Relaxed structures from a DFT study of these cases:
- pentakis(dimethylamido)tantalum adsorbed on a full inhibitor layer of bis(dimethylamino)dimethylsilane (bound by SiMe2(NMe2)2 + H* → SiC4H12N* + C2H7N; 2.1 per nm²) on amorphous SiO2 with 4.1 OH per nm²
- the reaction O-H* + Ta(NMe2)5 → O-Ta(NMe2)4* + HNMe2 (Ta(NMe2)5 = pentakis(dimethylamido)tantalum) at a full inhibitor layer of bis(dimethylamino)dimethylsilane (bound by SiMe2(NMe2)2 + H* → SiC4H12N* + C2H7N; 2.1 per nm²) on amorphous SiO2 with 4.1 OH per nm²
- the reaction O-[C4H12NSi]* + Ta(NMe2)5 → O-Ta(NMe2)4* + [C4H12NSi]NMe2 (Ta(NMe2)5 = pentakis(dimethylamido)tantalum) at a full inhibitor layer of bis(dimethylamino)dimethylsilane (bound by SiMe2(NMe2)2 + H* → SiC4H12N* + C2H7N; 2.1 per nm²) on amorphous SiO2 with 4.1 OH per nm²
- pentakis(dimethylamido)tantalum adsorbed on a full inhibitor layer of bis(dimethylamino)dimethylsilane (bound by SiMe2(NMe2)2 + H* → SiC4H12N* + C2H7N; 2.1 per nm²), less one molecule per cell, on amorphous SiO2 with 4.1 OH per nm²
- the reaction O-H* + Ta(NMe2)5 → O-Ta(NMe2)4* + HNMe2 (Ta(NMe2)5 = pentakis(dimethylamido)tantalum) at a full inhibitor layer of bis(dimethylamino)dimethylsilane (bound by SiMe2(NMe2)2 + H* → SiC4H12N* + C2H7N; 2.1 per nm²), less one molecule per cell, on amorphous SiO2 with 4.1 OH per nm²
- the reaction O-[C4H12NSi]* + Ta(NMe2)5 → O-Ta(NMe2)4* + [C4H12NSi]NMe2 (Ta(NMe2)5 = pentakis(dimethylamido)tantalum) at a full inhibitor layer of bis(dimethylamino)dimethylsilane (bound by SiMe2(NMe2)2 + H* → SiC4H12N* + C2H7N; 2.1 per nm²), less one molecule per cell, on amorphous SiO2 with 4.1 OH per nm²

They can include metastable forms and reference structures, such as a clean host or a free molecule. Learned potentials proposed many of the starting structures, and made any amorphous part.

A slab (C18H64N7O60Si31Ta), relaxed in r2SCAN+rVV10 with the first 34 atoms held:
181
Lattice="12.0481 0 0 -0.1842 12.0409 0 0 0 30" pbc="T T F"
H 6.495 8.504 6
H 1.397 2.37 6.221
H 5.891 4.253 6.189
H 11.44 11.547 6.236
O 0.269 11.591 6.618
O 0.771 2.226 6.933
O 8.161 3.645 7.092
H 10.633 4.226 7.212
Si 6.606 3.958 7.436
Si 6.571 8.685 7.449
Si 0.771 0.764 7.654
O 7.192 10.182 7.744
H 2.94 4.14 7.884
Si 9.444 3.98 8.027
O 5.941 2.668 8.148
O 7.549 7.546 8.092
O 5.076 8.57 8.086
O 2.237 0.405 8.21
O 6.488 5.182 8.481
O 9.145 0.083 8.704
O 11.695 0.874 8.784
O 9.067 5.368 8.81
O 3.884 10.753 8.875
O 9.703 2.679 8.951
Si 7.654 6.183 8.968
Si 7.948 10.878 9.001
Si 3.326 0.06 9.346
Si 10.2 1.178 9.301
Si 4.285 9.267 9.312
O 8.806 9.659 9.647
O 2.968 8.441 9.835
O 6.863 11.426 10.101
O 5.329 9.28 10.562
O 2.308 11.819 10.685
Si 3.02 4.295 9.33
O 3.007 5.89 9.467
O 4.471 1.164 9.661
Si 5.365 2.513 9.662
O 4.391 3.749 9.99
O 1.814 3.581 10.147
O 7.315 6.458 10.522
Si 2.846 7.022 10.576
O 6.557 2.619 10.771
O 10.338 1.081 10.9
Si 9.187 9.487 11.225
O 1.401 6.794 11.282
O 11.739 3.26 11.53
O 10.65 10.046 11.54
O 4.132 7.027 11.58
Si 1.308 3.307 11.663
O 9.008 7.972 11.734
Si 7.089 11.493 11.706
O 9.057 3.166 11.832
Si 10.48 2.331 11.918
Si 4.968 8.395 11.913
O 7.966 0.858 12.043
Si 7.596 2.422 11.997
Si 7.664 7.092 11.962
Si 2.003 0.281 12.142
O 8.14 10.348 12.11
O 1.965 1.918 12.221
O 0.315 11.819 12.37
O 6.405 7.971 12.515
O 1.699 4.575 12.63
Si 1.164 6.118 12.745
O 5.84 11.354 12.718
O 3.977 9.253 12.85
Si 11.394 10.633 12.853
O 7.964 5.971 13.063
O 2.745 11.607 13.266
O 10.752 1.834 13.409
O 11.707 6.112 13.358
O 0.211 9.37 13.384
O 7.049 2.789 13.47
H 9.299 3.873 13.603
O 1.929 7.181 13.725
O 10.348 11.29 13.927
Si 3.371 10.27 13.953
Si 1.132 8.471 14.37
H 7.978 10.367 14.374
Si 5.951 11.326 14.374
Si 10.299 0.767 14.548
O 9.263 4.227 14.502
Si 8.561 5.69 14.541
O 8.739 1.109 14.838
O 6.203 0.788 14.931
Si 7.337 1.941 14.863
Si 11.297 6.463 14.922
O 9.711 6.782 14.928
O 2.289 9.477 14.879
O 7.154 10.368 14.872
O 4.571 10.705 14.925
H 1.56 2.891 15.212
H 5.622 8.143 15.193
H 4.614 6.699 15.307
O 0.092 7.786 15.414
H 2.49 4.369 15.471
O 7.42 5.674 15.668
O 11.215 0.896 15.85
O 11.643 5.24 15.887
C 5.2 7.414 15.889
C 1.916 3.587 15.976
H 7.236 3.833 16.053
O 7.13 2.873 16.152
H 11.297 1.771 16.346
H 2.722 11.489 16.319
H 2.607 3.048 16.627
H 4.526 7.954 16.558
H 1.768 0.729 16.731
H 8.054 8.583 16.714
Si 6.6 6.614 16.803
Si 0.5 4.333 16.907
H 9.676 4.001 16.97
C 2.602 0.129 17.116
H 4.133 5.284 17.172
H 3.45 0.782 17.329
H 1.045 9.821 17.317
H 5.812 11.905 17.373
N 11.486 3.052 17.474
C 7.838 7.824 17.471
H 0.039 11.252 17.576
H 4.953 3.794 17.681
H 8.784 7.346 17.734
H 4.809 10.482 17.692
C 10.102 3.424 17.787
H 9.497 2.521 17.908
C 4.778 4.849 17.936
H 1.648 6.265 17.916
N 6.017 5.593 18.043
C 0.823 10.63 18.026
C 5.519 11.177 18.141
C 1.059 5.428 18.301
N 2.012 11.429 18.3
H 1.052 2.007 18.371
H 7.454 8.337 18.355
H 6.423 10.613 18.416
C 0.007 2.253 18.567
H 11.508 1.311 18.658
H 10.033 4.005 18.718
H 0.206 5.849 18.839
H 7.176 4.031 18.89
H 4.234 4.878 18.889
H 3.546 7.653 18.906
H 0.439 10.185 18.943
H 1.681 4.892 19.021
C 6.882 5.072 19.085
H 6.398 1.504 19.161
H 3.538 2.128 19.175
H 7.787 5.675 19.172
N 4.941 11.864 19.286
H 2.068 8.505 19.399
H 11.999 2.777 19.53
C 3.072 8.223 19.72
H 5.654 8.297 19.832
C 6.114 0.705 19.864
Ta 3.106 11.269 19.941
N 3.866 9.389 20.048
H 7.039 0.159 20.108
H 6.368 5.097 20.054
C 3.413 2.273 20.25
H 2.537 2.921 20.411
C 5.166 8.99 20.535
H 4.292 2.835 20.606
H 2.966 7.53 20.57
H 0.626 0.172 20.684
H 5.81 9.859 20.673
H 5.739 1.16 20.779
N 3.248 1.009 20.931
N 1.69 10.62 21.261
H 11.636 10.786 21.301
C 0.484 11.412 21.423
H 5.097 8.459 21.498
H 0.911 8.878 22.171
H 2.68 9.044 22.218
C 1.742 9.593 22.276
C 3.184 1.208 22.359
H 0.424 11.87 22.422
H 2.371 1.898 22.633
H 4.115 1.648 22.753
H 3.016 0.262 22.874
H 1.659 10.024 23.285

A slab (C18H64N7O60Si31Ta), relaxed in r2SCAN+rVV10 with the first 34 atoms held:
181
Lattice="12.0481 0 0 -0.1842 12.0409 0 0 0 30" pbc="T T F"
H 6.495 8.504 6
H 1.397 2.37 6.221
H 5.891 4.253 6.189
H 11.44 11.547 6.236
O 0.269 11.591 6.618
O 0.771 2.226 6.933
O 8.161 3.645 7.092
H 10.633 4.226 7.212
Si 6.606 3.958 7.436
Si 6.571 8.685 7.449
Si 0.771 0.764 7.654
O 7.192 10.182 7.744
H 2.94 4.14 7.884
Si 9.444 3.98 8.027
O 5.941 2.668 8.148
O 7.549 7.546 8.092
O 5.076 8.57 8.086
O 2.237 0.405 8.21
O 6.488 5.182 8.481
O 9.145 0.083 8.704
O 11.695 0.874 8.784
O 9.067 5.368 8.81
O 3.884 10.753 8.875
O 9.703 2.679 8.951
Si 7.654 6.183 8.968
Si 7.948 10.878 9.001
Si 3.326 0.06 9.346
Si 10.2 1.178 9.301
Si 4.285 9.267 9.312
O 8.806 9.659 9.647
O 2.968 8.441 9.835
O 6.863 11.426 10.101
O 5.329 9.28 10.562
O 2.308 11.819 10.685
Si 3.021 4.295 9.331
O 3.016 5.89 9.468
O 4.472 1.163 9.661
Si 5.366 2.512 9.663
O 4.391 3.746 9.992
O 1.814 3.585 10.148
O 7.315 6.456 10.522
Si 2.851 7.023 10.576
O 6.557 2.618 10.774
O 10.34 1.078 10.899
Si 9.188 9.484 11.223
O 1.405 6.794 11.279
O 11.738 3.259 11.533
O 10.655 10.038 11.531
O 4.133 7.032 11.584
Si 1.308 3.308 11.664
O 9.011 7.97 11.732
Si 7.089 11.489 11.707
O 9.059 3.16 11.836
Si 10.483 2.325 11.919
Si 4.968 8.4 11.918
O 7.967 0.853 12.04
Si 7.597 2.417 11.999
Si 7.666 7.091 11.962
Si 2.002 0.282 12.141
O 8.142 10.344 12.11
O 1.963 1.918 12.219
O 0.316 11.813 12.367
O 6.408 7.973 12.513
O 1.7 4.578 12.629
Si 1.169 6.122 12.742
O 5.841 11.352 12.724
Si 11.399 10.622 12.845
O 3.984 9.259 12.862
O 7.971 5.972 13.063
O 11.708 6.124 13.345
O 2.743 11.61 13.267
O 10.759 1.819 13.406
O 0.217 9.362 13.376
O 7.052 2.78 13.474
H 9.301 3.864 13.574
O 1.934 7.181 13.727
O 10.347 11.271 13.917
Si 3.366 10.275 13.962
Si 1.136 8.471 14.372
H 7.966 10.345 14.376
Si 5.948 11.322 14.381
Si 10.302 0.747 14.539
O 9.293 4.218 14.474
Si 8.581 5.674 14.533
O 8.743 1.09 14.828
O 6.212 0.779 14.944
Si 7.346 1.929 14.865
Si 11.311 6.457 14.915
O 9.724 6.766 14.939
O 2.281 9.487 14.888
O 7.141 10.347 14.872
O 4.56 10.719 14.937
H 1.452 2.786 15.133
H 4.686 6.583 15.102
H 5.627 8.076 15.099
H 2.515 4.171 15.397
O 0.095 7.784 15.414
O 7.446 5.636 15.663
C 5.182 7.315 15.745
O 11.216 0.869 15.842
C 1.876 3.44 15.899
O 11.685 5.223 15.854
H 7.262 3.823 16.053
O 7.157 2.863 16.155
H 11.287 1.75 16.329
H 4.427 7.808 16.359
H 2.521 2.831 16.537
Si 6.545 6.557 16.747
H 7.937 8.576 16.746
H 4.144 0.349 16.777
Si 0.523 4.272 16.85
H 9.693 4.059 16.989
H 4.061 5.246 17.039
H 5.564 10.456 17.336
H 2.087 10.874 17.325
N 11.474 3.031 17.434
H 0.383 11.364 17.409
H 4.846 3.737 17.543
C 7.719 7.795 17.479
H 0.831 9.665 17.633
C 4.271 0.646 17.826
C 10.112 3.444 17.783
C 4.685 4.791 17.809
H 8.669 7.34 17.766
C 1.143 10.699 17.84
H 5.12 1.345 17.856
H 9.474 2.562 17.891
N 5.932 5.513 17.948
H 1.758 6.153 17.867
H 3.376 1.182 18.147
C 1.128 5.342 18.243
H 1.014 1.89 18.257
H 3.216 8.867 18.296
C 5.585 10.914 18.335
H 6.393 11.661 18.326
H 7.289 8.277 18.359
C -0.004 2.201 18.502
H 11.445 1.294 18.618
H 10.081 4.004 18.729
H 4.769 8.13 18.725
N 4.314 11.523 18.671
H 7.03 3.931 18.835
H 4.124 4.818 18.752
H 0.285 5.8 18.767
H 1.714 4.78 18.974
C 6.763 4.983 19.012
H 7.684 5.559 19.106
C 3.776 8.405 19.112
H 5.842 10.143 19.059
N 1.285 10.922 19.273
H 3.274 7.463 19.383
H 0.013 2.726 19.465
H 11.28 11.334 19.532
H 11.739 9.66 19.856
H 6.236 5.035 19.974
C 0.023 10.703 19.959
H 4.546 2.773 20.211
Ta 3.027 11.136 20.197
H 5.474 1.264 20.312
N 3.862 9.287 20.256
N 3.427 1.055 20.708
H 2.172 2.741 20.676
C 4.649 1.822 20.757
H 5.739 8.568 20.913
H 0.111 10.932 21.02
H 1.396 1.239 21.213
C 2.324 1.814 21.251
C 4.708 8.717 21.275
H 4.344 7.728 21.593
H 1.682 8.975 21.715
H 4.932 2.083 21.79
H 4.75 9.365 22.151
N 2.571 10.832 22.169
H 2.487 2.114 22.298
C 1.94 9.588 22.579
H 3.702 0.43 23.067
H 1.019 9.792 23.144
H 2.593 8.993 23.234
C 2.974 11.571 23.345
H 3.627 10.964 23.991
H 2.108 11.86 23.958

A slab (C8H34N2O60Si31), relaxed in r2SCAN+rVV10 with the first 34 atoms held:
135
Lattice="12.0481 0 0 -0.1842 12.0409 0 0 0 27.5" pbc="T T F"
H 6.495 8.504 6
H 1.397 2.37 6.221
H 5.891 4.253 6.189
H 11.44 11.547 6.235
O 0.269 11.591 6.618
O 0.771 2.226 6.933
O 8.161 3.645 7.092
H 10.633 4.226 7.212
Si 6.606 3.958 7.436
Si 6.571 8.685 7.449
Si 0.771 0.764 7.654
O 7.192 10.182 7.743
H 2.94 4.14 7.884
Si 9.444 3.98 8.027
O 5.941 2.668 8.148
O 7.549 7.546 8.092
O 5.076 8.57 8.086
O 2.237 0.405 8.21
O 6.488 5.182 8.481
O 9.145 0.083 8.704
O 11.695 0.874 8.784
O 9.067 5.368 8.81
O 3.884 10.753 8.875
O 9.703 2.679 8.951
Si 7.654 6.183 8.968
Si 7.948 10.878 9
Si 3.326 0.06 9.347
Si 10.2 1.178 9.301
Si 4.285 9.267 9.312
O 8.806 9.659 9.647
O 2.968 8.441 9.835
O 6.863 11.426 10.101
O 5.329 9.28 10.562
O 2.308 11.819 10.685
Si 3.023 4.295 9.33
O 3.017 5.889 9.471
O 4.473 1.163 9.661
Si 5.367 2.512 9.663
O 4.392 3.746 9.992
O 1.814 3.583 10.144
O 7.314 6.456 10.523
Si 2.85 7.024 10.577
O 6.557 2.618 10.776
O 10.341 1.078 10.899
Si 9.188 9.484 11.222
O 1.402 6.797 11.277
O 11.738 3.261 11.529
O 10.656 10.036 11.523
O 4.129 7.036 11.588
Si 1.308 3.308 11.66
O 9.01 7.969 11.732
Si 7.088 11.489 11.708
O 9.06 3.161 11.835
Si 10.484 2.326 11.917
Si 4.968 8.403 11.92
O 7.972 0.852 12.036
Si 7.599 2.415 11.998
Si 7.665 7.091 11.962
Si 2.003 0.281 12.141
O 8.141 10.343 12.109
O 1.962 1.919 12.218
O 0.317 11.812 12.362
O 6.406 7.97 12.516
O 1.699 4.579 12.624
Si 1.166 6.123 12.739
O 5.844 11.358 12.729
Si 11.403 10.618 12.836
O 3.99 9.262 12.87
O 7.974 5.972 13.063
O 11.706 6.121 13.344
O 2.744 11.611 13.267
O 10.764 1.82 13.403
O 0.221 9.358 13.365
O 7.059 2.773 13.477
H 9.302 3.864 13.581
O 1.933 7.179 13.725
O 10.349 11.264 13.906
Si 3.367 10.28 13.969
Si 1.137 8.471 14.368
H 7.956 10.332 14.367
Si 5.947 11.321 14.388
Si 10.313 0.739 14.531
O 9.294 4.221 14.479
Si 8.579 5.676 14.534
O 8.755 1.079 14.825
Si 7.361 1.922 14.866
Si 11.311 6.458 14.914
O 9.724 6.765 14.946
O 2.279 9.488 14.887
O 7.136 10.339 14.872
O 4.557 10.727 14.948
O 6.222 0.777 14.956
H 1.503 2.834 15.065
H 5.449 7.958 15.157
H 2.539 4.238 15.33
H 4.56 6.439 15.255
O 0.095 7.785 15.409
O 7.435 5.639 15.656
O 11.237 0.852 15.827
C 1.924 3.487 15.833
C 5.079 7.196 15.848
O 11.69 5.224 15.856
H 7.289 3.819 16.042
O 7.192 2.86 16.155
H 11.335 1.732 16.3
H 2.592 2.886 16.453
H 4.354 7.679 16.507
H 7.841 8.573 16.682
Si 0.573 4.284 16.819
Si 6.529 6.509 16.775
H 9.756 4.016 17.032
H 4.139 5.037 17.179
N 11.565 3.019 17.421
C 7.646 7.824 17.453
H 5.063 3.585 17.604
C 10.204 3.397 17.807
H 1.823 6.168 17.812
H 8.611 7.428 17.776
H 9.587 2.501 17.912
C 4.833 4.616 17.906
N 6.028 5.431 18.002
H 1.143 1.889 18.157
C 1.207 5.353 18.201
H 7.183 8.333 18.301
C 0.13 2.17 18.45
H 11.6 1.25 18.56
H 0.375 5.805 18.748
H 7.288 3.901 18.754
H 10.18 3.941 18.763
H 4.321 4.58 18.876
H 1.814 4.791 18.913
C 6.962 4.923 18.99
H 7.846 5.559 19.048
H 0.172 2.67 19.426
H 6.498 4.905 19.984

A slab (C8H34N2O60Si31), relaxed in r2SCAN+rVV10 with the first 34 atoms held:
135
Lattice="12.0481 0 0 -0.1842 12.0409 0 0 0 27.5" pbc="T T F"
H 6.495 8.504 6
H 1.397 2.37 6.221
H 5.891 4.253 6.189
H 11.44 11.547 6.235
O 0.269 11.591 6.618
O 0.771 2.226 6.933
O 8.161 3.645 7.092
H 10.633 4.226 7.212
Si 6.606 3.958 7.436
Si 6.571 8.685 7.449
Si 0.771 0.764 7.654
O 7.192 10.182 7.743
H 2.94 4.14 7.884
Si 9.444 3.98 8.027
O 5.941 2.668 8.148
O 7.549 7.546 8.092
O 5.076 8.57 8.086
O 2.237 0.405 8.21
O 6.488 5.182 8.481
O 9.145 0.083 8.704
O 11.695 0.874 8.784
O 9.067 5.368 8.81
O 3.884 10.753 8.875
O 9.703 2.679 8.951
Si 7.654 6.183 8.968
Si 7.948 10.878 9
Si 3.326 0.06 9.347
Si 10.2 1.178 9.301
Si 4.285 9.267 9.312
O 8.806 9.659 9.647
O 2.968 8.441 9.835
O 6.863 11.426 10.101
O 5.329 9.28 10.562
O 2.308 11.819 10.685
Si 3.024 4.298 9.33
O 3.024 5.892 9.468
O 4.473 1.164 9.662
Si 5.368 2.513 9.665
O 4.391 3.746 9.992
O 1.814 3.594 10.148
O 7.319 6.452 10.526
Si 2.851 7.024 10.576
O 6.555 2.628 10.781
O 10.34 1.076 10.899
Si 9.186 9.482 11.221
O 1.403 6.795 11.272
O 11.738 3.255 11.528
O 10.661 10.028 11.503
O 4.128 7.038 11.589
Si 1.306 3.312 11.661
O 9.01 7.969 11.737
Si 7.089 11.49 11.708
O 9.066 3.161 11.839
Si 10.486 2.321 11.921
Si 4.968 8.405 11.921
O 7.97 0.856 12.026
Si 7.604 2.419 11.999
Si 7.669 7.086 11.967
Si 1.998 0.286 12.137
O 8.142 10.345 12.106
O 1.968 1.924 12.216
O 0.307 11.827 12.346
O 6.404 7.962 12.515
O 1.679 4.582 12.633
Si 1.151 6.129 12.735
O 5.842 11.368 12.729
Si 11.409 10.616 12.811
O 3.994 9.264 12.875
O 7.971 5.968 13.073
O 11.678 6.153 13.312
O 0.251 9.37 13.329
O 2.729 11.61 13.268
O 10.771 1.814 13.409
O 7.078 2.776 13.485
H 9.311 3.853 13.613
O 1.919 7.177 13.727
H 4.954 5.46 13.763
O 10.347 11.242 13.881
Si 3.363 10.282 13.97
Si 1.13 8.478 14.358
H 7.986 10.418 14.447
Si 5.939 11.34 14.39
Si 10.316 0.712 14.517
O 9.294 4.215 14.509
Si 8.553 5.662 14.557
H 4.903 3.964 14.689
C 4.733 5.04 14.749
O 8.747 1.02 14.779
H 1.234 3.369 14.843
O 6.202 0.804 14.949
Si 7.383 1.902 14.861
H 3.671 5.213 14.94
Si 11.297 6.469 14.89
O 2.279 9.484 14.889
O 7.13 10.374 14.886
O 4.547 10.749 14.944
O 9.704 6.739 14.982
H 5.83 8.123 15.051
H 1.788 1.793 15.43
O 0.057 7.815 15.38
C 1.59 2.83 15.718
O 7.395 5.618 15.664
O 11.206 0.81 15.832
O 11.793 5.229 15.769
H 2.537 3.277 16.044
Si 5.771 5.882 16.037
C 5.529 7.713 16.017
H 7.504 3.747 16.122
H 11.579 1.689 16.156
O 7.273 2.81 16.178
H 4.478 7.965 16.179
N 0.57 2.856 16.771
H 6.119 8.242 16.767
H 4.527 3.465 16.937
Si 11.931 4.418 17.186
H 9.662 3.476 17.332
N 5.46 5.232 17.585
H 1.146 1.034 17.65
H 2.009 5.515 17.802
C 1.008 2.079 17.938
C 4.88 3.932 17.854
C 10.259 4.159 17.94
H 9.723 5.11 18.006
H 5.611 3.249 18.303
C 1.033 5.386 18.279
H 1.953 2.453 18.351
H 4.031 4.024 18.547
H 0.63 6.383 18.474
H 6.476 6.801 18.549
H 0.247 2.11 18.72
C 6.04 5.828 18.773
H 10.317 3.749 18.95
H 1.194 4.899 19.243
H 6.83 5.192 19.196
H 5.279 5.972 19.551

A slab (C18H64N7O60Si31Ta), relaxed in r2SCAN+rVV10 with the first 34 atoms held:
181
Lattice="12.0481 0 0 -0.1842 12.0409 0 0 0 30" pbc="T T F"
H 6.495 8.504 6
H 1.397 2.37 6.221
H 5.891 4.253 6.189
H 11.44 11.547 6.236
O 0.269 11.591 6.618
O 0.771 2.226 6.933
O 8.161 3.645 7.092
H 10.633 4.226 7.212
Si 6.606 3.958 7.436
Si 6.571 8.685 7.449
Si 0.771 0.764 7.654
O 7.192 10.182 7.744
H 2.94 4.14 7.884
Si 9.444 3.98 8.027
O 5.941 2.668 8.148
O 7.549 7.546 8.092
O 5.076 8.57 8.086
O 2.237 0.405 8.21
O 6.488 5.182 8.481
O 9.145 0.083 8.704
O 11.695 0.874 8.784
O 9.067 5.368 8.81
O 3.884 10.753 8.875
O 9.703 2.679 8.951
Si 7.654 6.183 8.968
Si 7.948 10.878 9.001
Si 3.326 0.06 9.346
Si 10.2 1.178 9.301
Si 4.285 9.267 9.312
O 8.806 9.659 9.647
O 2.968 8.441 9.835
O 6.863 11.426 10.101
O 5.329 9.28 10.562
O 2.308 11.819 10.685
Si 3.006 4.291 9.339
O 3.02 5.888 9.48
O 4.484 1.158 9.667
Si 5.374 2.515 9.667
O 4.373 3.73 9.998
O 1.784 3.606 10.165
O 7.339 6.453 10.531
Si 2.845 7.025 10.584
O 6.592 2.665 10.752
O 10.371 1.081 10.908
Si 9.183 9.492 11.218
O 1.406 6.785 11.299
O 10.667 10.045 11.425
O 4.124 7.047 11.599
O 11.782 3.195 11.696
Si 1.348 3.313 11.705
Si 7.083 11.512 11.698
O 9.016 7.985 11.756
O 9.129 3.122 11.931
Si 4.973 8.407 11.919
O 7.993 0.867 11.955
Si 10.531 2.232 12.042
Si 7.632 2.427 11.978
Si 7.679 7.088 11.975
Si 2.015 0.314 12.125
O 8.126 10.351 12.11
O 2.057 1.941 12.224
O 0.307 11.891 12.305
O 6.411 7.968 12.509
O 1.774 4.586 12.647
Si 11.452 10.625 12.711
O 5.815 11.454 12.7
Si 1.212 6.114 12.773
O 4.02 9.29 12.877
O 7.978 5.984 13.096
O 0.391 9.404 13.12
O 2.734 11.638 13.255
O 7.038 2.762 13.442
O 11.772 6.073 13.426
O 10.786 1.675 13.537
H 9.336 3.872 13.603
O 1.97 7.21 13.725
O 10.381 11.141 13.812
Si 3.369 10.318 13.949
H 7.777 10.234 14.117
H 5.029 5.162 14.185
Si 1.169 8.546 14.249
Si 5.893 11.395 14.359
O 9.34 4.236 14.502
Si 10.211 0.527 14.579
O 8.633 0.907 14.61
Si 8.614 5.687 14.563
Si 7.358 1.881 14.804
H 5.625 8.003 14.837
O 7.078 10.388 14.763
Si 11.358 6.568 14.95
O 9.762 6.771 14.942
O 2.275 9.543 14.862
O 4.518 10.8 14.949
O 6.134 0.837 14.98
H 2.451 2.99 15.126
H 0.78 3.578 15.136
C 4.859 4.95 15.247
O 0.024 8.014 15.25
H 5.073 3.891 15.4
H 3.802 5.119 15.46
H 10.124 9.216 15.612
O 7.518 5.673 15.728
C 1.565 3.145 15.755
C 5.65 7.836 15.914
H 7.775 3.681 16.037
H 8.828 10.343 16.037
O 10.745 0.42 16.068
H 1.201 2.162 16.079
O 7.37 2.809 16.107
O 11.891 5.583 16.094
H 2.709 7.021 16.123
Si 5.968 6.049 16.25
H 4.695 8.167 16.325
H 6.432 8.488 16.305
C 9.433 9.519 16.4
H 10.632 2.611 16.498
H 8.753 8.673 16.578
H 0.395 11.966 16.728
N 1.87 4.032 16.863
H 3.709 3.054 17.116
C 2.26 6.921 17.11
Si 1.059 5.501 17.22
H 0.619 9.738 17.245
H 1.795 7.869 17.383
H 2.222 10.482 17.447
C 10.633 2.954 17.527
H 6.528 10.716 17.486
H 2.521 0.876 17.58
H 9.854 3.727 17.633
N 10.122 9.905 17.616
H 11.594 3.446 17.716
C 3.012 3.672 17.688
H 11.252 8.118 17.712
N 0.55 11.775 17.717
H 5.993 3.684 17.816
H 3.079 6.745 17.816
C 1.192 10.459 17.821
H 6.595 1.003 17.921
N 5.88 5.783 17.945
H 3.567 4.562 17.998
Ta 10.14 11.898 18.055
C 1.64 0.773 18.22
H 7.841 9.775 18.218
N 8.138 11.868 18.232
H 1.113 1.724 18.27
C 10.584 8.739 18.327
C 7.274 10.697 18.292
H 8.031 1.911 18.395
N 10.421 1.869 18.464
C 6.198 4.488 18.521
H 5.811 7.82 18.479
C 7.492 0.985 18.552
H 2.743 3.114 18.594
H 9.74 8.088 18.614
H 7.259 4.414 18.806
C 0.334 5.59 18.943
C 6.112 6.859 18.894
H 1.204 10.146 18.867
H 11.328 5.314 18.971
H 1.986 0.502 19.217
H 7.169 6.932 19.195
H 11.122 9.023 19.231
H 6.718 10.687 19.241
H 0.429 6.603 19.341
H 5.602 4.315 19.425
H 7.154 0.931 19.599
H 0.869 4.919 19.621
C 10.222 2.446 19.782
H 9.411 3.19 19.764
H 5.525 6.687 19.804
N 10.555 11.467 19.976
H 11.12 2.978 20.133
H 8.921 10.148 20.171
H 0.288 0.742 20.315
H 9.96 1.682 20.511
C 9.666 10.649 20.783
C 11.653 11.941 20.787
H 0.348 11.153 20.984
H 10.229 9.876 21.326
H 9.145 11.259 21.537
H 11.474 0.244 21.766
